Relaxed crystal structures

BaAgHSe (P4/nmm), relaxed in r2SCAN:
{"group": "P4/nmm", "origin": 2, "cell": {"a": 4.376, "c": 9.346}, "sites": [["Ag", "2a", 0.75, 0.25, 0], ["Ba", "2c", 0.25, 0.25, 0.3381], ["Se", "2c", 0.25, 0.25, 0.8168], ["H", "2b", 0.75, 0.25, 0.5]]}

AgThNSe (P4/nmm), relaxed in r2SCAN:
{"group": "P4/nmm", "origin": 2, "cell": {"a": 4.094, "c": 9.54}, "sites": [["Ag", "2a", 0.75, 0.25, 0], ["Th", "2c", 0.25, 0.25, 0.3791], ["Se", "2c", 0.25, 0.25, 0.8032], ["N", "2b", 0.75, 0.25, 0.5]]}

CaAgTeF (P4/nmm), relaxed in r2SCAN:
{"group": "P4/nmm", "origin": 2, "cell": {"a": 4.148, "c": 9.679}, "sites": [["Ag", "2a", 0.75, 0.25, 0], ["Ca", "2c", 0.25, 0.25, 0.375], ["Te", "2c", 0.25, 0.25, 0.79], ["F", "2b", 0.75, 0.25, 0.5]]}

LaAgOTe (P4/mmm), relaxed in r2SCAN:
{"group": "P4/mmm", "cell": {"a": 4.216, "c": 20.497}, "sites": [["Te", "1a", 0, 0, 0], ["Ag", "4i", 0, 0.5, 0.0974], ["Te", "2h", 0.5, 0.5, 0.1939], ["La", "2g", 0, 0, 0.2851], ["O", "4i", 0, 0.5, 0.3419], ["La", "2h", 0.5, 0.5, 0.3983], ["Te", "1b", 0, 0, 0.5]]}

LaAgOTe (R-3m), relaxed in r2SCAN:
{"group": "R-3m", "cell": {"a": 4.312, "c": 34.639}, "sites": [["Te", "6c", 0, 0, 0.1057], ["Ag", "6c", 0, 0, 0.1891], ["La", "6c", 0, 0, 0.3752], ["O", "6c", 0, 0, 0.3088]]}
